Relaxed structures from a DFT study of the aqueous equilibrium [VO2(H2O)4]⁺ + C4H6O6 ⇌ [VO2(C4H6O6)(H2O)3]⁺ + H2O; ligand, in any protonation state: L-tartrate

They can include metastable forms and fragments. Learned potentials proposed many of the starting structures.

A dissolved species (4 C, 10 H, 10 O and 1 V atoms, charge +1, singlet), relaxed in B3LYP-D4 in a continuum of water:
25
pbc="F F F"
V -1.254 -0.819 -0.834
O 2.643 2.734 -1.132
C 1.571 2.207 -1.341
O 0.631 2.783 -2.069
C 1.218 0.812 -0.793
O -0.078 0.485 -1.213
C 1.386 0.795 0.732
O 0.416 1.668 1.295
C 1.153 -0.621 1.26
O 0.186 -1.294 0.92
O 2.05 -1.032 2.12
H 1.949 0.105 -1.228
H 2.406 1.116 0.982
O -1.982 0.523 0.66
O -0.43 -2.239 -1.514
O -2.416 -0.541 -1.845
O -2.404 -2.061 0.397
H -0.148 2.185 -2.107
H 0.664 1.896 2.206
H 1.842 -1.935 2.438
H -2.456 0.098 1.393
H -1.26 1.067 1.058
H -0.817 -2.649 -2.308
H -2.989 -2.671 -0.085
H -1.881 -2.61 1.008

A dissolved species (4 C, 12 H, 11 O and 1 V atoms, charge +1, singlet), relaxed in B3LYP-D4 in a continuum of water:
28
pbc="F F F"
V -2.37 0.64 -0.912
O -0.184 -0.109 -0.94
C 0.614 -0.859 -0.394
O 0.224 -1.974 0.176
C 2.1 -0.513 -0.338
O 2.828 -1.471 0.384
C 2.3 0.96 0.149
O 1.776 1.892 -0.749
C 1.733 1.149 1.559
O 2.499 0.581 2.479
O 0.688 1.721 1.808
H 2.454 -0.531 -1.381
H 3.388 1.116 0.206
O -3.949 0.833 -0.743
O -2.406 -0.421 -2.674
O -1.835 1.119 0.985
O -1.814 1.987 -1.585
O -2.577 -1.442 -0.128
H 0.994 -2.447 0.563
H 2.863 -1.247 1.331
H 0.845 1.672 -0.939
H 2.086 0.645 3.364
H -2.558 -1.377 -2.565
H -1.624 -0.325 -3.246
H -0.896 1.373 1.167
H -2.099 0.492 1.68
H -3.287 -1.563 0.523
H -1.794 -1.902 0.222

A dissolved species (4 C, 12 H, 11 O and 1 V atoms, charge +1, singlet), relaxed in B3LYP-D4 in a continuum of water:
28
pbc="F F F"
V 0.821 -0.769 2.047
O 1.32 -0.296 0.272
C 0.993 -0.62 -0.94
O 0.533 -1.721 -1.25
C 1.152 0.49 -1.984
O 2.118 1.444 -1.637
C -0.235 1.144 -2.26
O -1.152 0.283 -2.891
C -0.83 1.75 -0.984
O -2.113 1.538 -0.776
O -0.155 2.38 -0.181
H 1.467 0.015 -2.924
H -0.044 1.991 -2.94
O -0.179 -1.277 3.408
O 0.326 1.186 2.246
O 0.798 -2.654 1.272
O 2.226 -0.766 2.724
O -1.38 -0.846 1.092
H 1.792 1.956 -0.874
H -1.076 -0.62 -2.534
H -2.475 0.999 -1.514
H -1.121 -1.395 3.173
H -0.364 1.397 2.899
H 0.113 1.681 1.415
H 0.152 -3.267 1.665
H 0.629 -2.617 0.292
H -1.502 -1.404 0.308
H -1.814 -0.005 0.876

A dissolved species (4 C, 10 H, 10 O and 1 V atoms, charge +1, singlet), relaxed in B3LYP-D4 in a continuum of water:
25
pbc="F F F"
V 1.058 -1.633 0.261
O 2.198 1.191 -1.064
C 1.087 1.658 -0.902
O 0.598 2.659 -1.613
C 0.129 1.201 0.204
O 0.523 -0.018 0.759
C -1.354 1.163 -0.219
O -1.652 0.102 -1.103
C -2.254 1.037 1.019
O -2.062 1.67 2.035
O -3.29 0.221 0.896
H 0.212 1.978 0.985
H -1.609 2.135 -0.67
O -0.917 -2.23 0.129
O 1.382 -2.931 1.406
O 1.27 -1.909 -1.267
O 3.02 -0.964 0.445
H -1.563 0.379 -2.029
H 3.034 -0.103 -0.038
H 1.262 2.973 -2.259
H 3.288 -0.772 1.361
H -3.277 -0.201 0.011
H -1.385 -2.244 0.982
H -1.378 -1.555 -0.428
H 1.682 -3.807 1.1

A dissolved species with 12 outer waters (4 C, 34 H, 22 O and 1 V atoms, charge +1, singlet), relaxed in B3LYP-D4 in a continuum of water:
61
pbc="F F F"
V -0.656 0.231 -1.559
O 3.236 3.825 -1.655
C 2.143 3.33 -1.827
O 1.142 4.005 -2.375
C 1.804 1.882 -1.442
O 0.482 1.626 -1.826
C 2.039 1.683 0.064
O 1.108 2.485 0.762
C 1.824 0.206 0.401
O 0.848 -0.408 -0.036
O 2.708 -0.35 1.171
H 2.505 1.231 -1.996
H 3.075 1.96 0.307
O -1.27 1.296 0.2
O 0.14 -1.022 -2.524
O -1.876 0.672 -2.453
O -1.758 -1.184 -0.574
H 0.359 3.408 -2.424
H 1.351 2.522 1.735
H 2.483 -1.359 1.275
H -1.366 0.714 1.016
H -0.547 1.926 0.445
H -0.384 -1.408 -3.298
H -2.282 -1.767 -1.186
H -1.312 -1.764 0.103
O 1.757 2.51 3.316
H 1.117 1.903 3.775
H 1.64 3.375 3.736
O -0.018 0.822 4.468
H -0.589 0.449 3.749
H 0.407 0.053 4.877
O -0.704 -2.586 1.448
H -1.116 -3.424 1.706
H 0.273 -2.743 1.438
O -4.04 1.737 0.146
H -3.061 1.744 0.083
H -4.291 2.661 0.298
O 1.85 -3.01 -1.514
H 1.491 -3.835 -1.873
H 1.244 -2.305 -1.838
O 3.564 -4.747 2.347
H 4.512 -4.539 2.319
H 3.369 -4.862 3.291
O 2.021 -2.811 1.194
H 2.003 -2.984 0.215
H 2.591 -3.506 1.608
O -3.17 -2.663 -2.323
H -4.078 -2.334 -2.431
H -3.267 -3.601 -2.094
O -4.249 0.14 2.385
H -4.271 0.707 1.576
H -4.745 -0.659 2.15
O -1.537 -0.13 2.415
H -2.525 -0.133 2.494
H -1.272 -1.051 2.193
O 1.316 6.479 -3.912
H 1.235 7.212 -3.283
H 1.27 5.678 -3.359
O -1.397 -2.057 -4.375
H -1.031 -2.859 -4.778
H -2.096 -2.369 -3.755

A dissolved species with 12 outer waters (4 C, 34 H, 22 O and 1 V atoms, charge +1, singlet), relaxed in B3LYP-D4 in a continuum of water:
61
pbc="F F F"
V 0.08 0.224 -1.113
O 4.05 3.703 -0.854
C 3.005 3.214 -1.248
O 2.256 3.829 -2.133
C 2.549 1.844 -0.72
O 1.373 1.438 -1.353
C 2.41 1.912 0.81
O 1.392 2.847 1.116
C 2.034 0.523 1.329
O 1.12 -0.124 0.815
O 2.715 0.083 2.343
H 3.361 1.134 -0.96
H 3.376 2.206 1.244
O -0.862 1.703 0.119
O 0.96 -1.248 -1.61
O -0.881 0.538 -2.343
O -1.25 -0.949 -0.164
H 1.41 3.367 -2.425
H 1.149 2.797 2.084
H 2.38 -0.857 2.597
H -1.245 1.361 0.971
H -0.151 2.32 0.421
H 0.484 -1.873 -2.252
H -2.23 -0.808 -0.33
H -1.109 -1.24 0.785
O -3.772 -0.63 -0.802
H -3.838 0.3 -1.138
H -4.468 -0.737 -0.137
O -2.611 -3.698 3.224
H -3.489 -3.386 3.497
H -2.791 -4.361 2.539
O 0.01 3.153 -3.336
H -0.65 3.841 -3.158
H -0.43 2.316 -3.099
O -2.714 -1.492 -3.337
H -2.205 -0.663 -3.3
H -3.218 -1.469 -2.5
O 0.504 2.435 3.586
H 0.174 3.205 4.074
H -0.299 1.918 3.333
O -0.977 -1.678 2.369
H -1.566 -2.41 2.674
H -0.059 -1.924 2.619
O -3.512 1.806 -1.99
H -3.466 2.568 -1.392
H -2.581 1.593 -2.188
O -0.34 -2.87 -3.198
H -1.255 -2.491 -3.23
H -0.434 -3.732 -2.764
O 1.922 -3.17 0.238
H 1.57 -2.468 -0.353
H 1.38 -3.951 0.049
O 1.745 -2.267 2.759
H 2.138 -2.875 3.404
H 1.843 -2.691 1.86
O 3.719 -1.098 -2.08
H 2.754 -1.136 -1.907
H 4.075 -1.869 -1.613
O -1.6 0.941 2.596
H -1.432 -0.034 2.642
H -2.501 1.079 2.925

A dissolved species with 12 outer waters (4 C, 36 H, 23 O and 1 V atoms, charge +1, singlet), relaxed in B3LYP-D4 in a continuum of water:
64
pbc="F F F"
V -1.224 1.056 -1.898
O 0.78 0.279 -1.083
C 1.314 -0.79 -0.838
O 0.608 -1.897 -0.741
C 2.822 -0.887 -0.668
O 3.21 -2.143 -0.159
C 3.403 0.325 0.104
O 3.551 1.456 -0.716
C 2.632 0.634 1.394
O 2.041 -0.42 1.896
O 2.599 1.758 1.879
H 3.236 -0.822 -1.686
H 4.411 0.006 0.424
O -2.772 1.424 -2.142
O -1.104 -0.563 -3.008
O -0.945 2.197 -0.249
O -0.358 2.025 -2.856
O -1.845 -0.525 -0.337
H 1.182 -2.66 -0.525
H 2.997 -2.196 0.789
H 2.776 2.055 -0.64
H 1.41 -0.208 2.692
H -1.846 -1.241 -3.082
H -0.223 -0.901 -3.378
H -0.046 2.629 -0.223
H -1.116 1.773 0.642
H -1.763 -0.159 0.587
H -1.22 -1.271 -0.378
O -4.127 1.567 2.369
H -4.678 0.991 2.92
H -4.439 1.411 1.44
O 1.598 2.419 4.404
H 1.064 3.226 4.343
H 1.984 2.296 3.508
O -3.119 -2.217 -3.228
H -2.859 -3.151 -3.237
H -3.64 -2.098 -2.397
O -4.906 1.141 -0.24
H -4.936 0.169 -0.365
H -4.188 1.407 -0.849
O 0.02 -1.781 5.668
H -0.872 -2.164 5.687
H 0.61 -2.544 5.552
O -1.568 0.839 1.91
H -2.462 1.08 2.262
H -0.969 0.577 2.649
O 1.2 -1.254 -3.996
H 1.718 -0.427 -3.85
H 1.709 -1.975 -3.56
O 0.352 0.107 3.732
H 0.687 0.929 4.171
H 0.228 -0.579 4.436
O 1.477 3.309 -0.251
H 1.789 3.366 0.669
H 1.534 4.209 -0.609
O 2.326 1.269 -3.55
H 1.447 1.61 -3.282
H 2.844 1.276 -2.726
O -4.315 -1.569 -0.827
H -3.422 -1.251 -0.544
H -4.541 -2.29 -0.221
O 2.719 -3.353 -2.888
H 2.269 -4.209 -2.953
H 2.955 -3.269 -1.947

A dissolved species with 12 outer waters (4 C, 36 H, 23 O and 1 V atoms, charge +1, singlet), relaxed in B3LYP-D4 in a continuum of water:
64
pbc="F F F"
V -1.174 1.485 -1.072
O 0.846 1.227 -0.233
C 1.662 0.324 -0.048
O 1.313 -0.918 -0.17
C 3.093 0.687 0.343
O 3.746 -0.356 1.017
C 3.139 2.038 1.115
O 3.04 3.138 0.243
C 2.049 2.104 2.182
O 2.088 1.093 3.008
O 1.225 3.01 2.205
H 3.633 0.851 -0.604
H 4.115 2.053 1.629
O -2.771 1.379 -1.33
O -0.555 0.136 -2.375
O -1.311 2.476 0.691
O -0.651 2.741 -1.936
O -1.366 -0.373 0.323
H 2.027 -1.644 -0.096
H 3.346 -0.468 1.897
H 2.279 3.675 0.536
H 1.298 1.086 3.686
H -0.787 -0.844 -2.31
H 0.39 0.217 -2.748
H -0.481 2.633 1.182
H -2.049 2.251 1.361
H -2.193 -0.913 0.217
H -0.619 -0.972 0.147
O -4.861 0.818 0.488
H -4.249 1.094 -0.226
H -4.662 -0.136 0.575
O -3.189 1.912 2.371
H -3.883 1.537 1.771
H -2.791 1.122 2.801
O -1.677 -0.29 3.081
H -1.462 -0.36 2.12
H -2.028 -1.155 3.341
O 2.164 2.97 -2.46
H 1.2 3.004 -2.292
H 2.554 2.973 -1.561
O 0.132 0.982 4.615
H -0.549 0.467 4.107
H 0.343 0.446 5.395
O -1.182 -2.383 -2.439
H -0.849 -2.973 -1.727
H -2.15 -2.321 -2.344
O -3.771 -1.114 -2.461
H -4.605 -1.033 -2.949
H -3.505 -0.2 -2.237
O 3.683 -1.479 -2.506
H 3.987 -2.018 -3.252
H 3.378 -2.123 -1.833
O -3.695 -1.74 0.172
H -3.731 -2.672 0.434
H -3.849 -1.716 -0.803
O 2.663 -3.044 -0.378
H 3.199 -3.448 0.322
H 1.832 -3.575 -0.449
O 0.108 -4.058 -0.586
H -0.005 -4.985 -0.854
H -0.283 -4.012 0.302
O 1.821 0.383 -3.356
H 2.101 1.274 -3.035
H 2.477 -0.266 -3.008
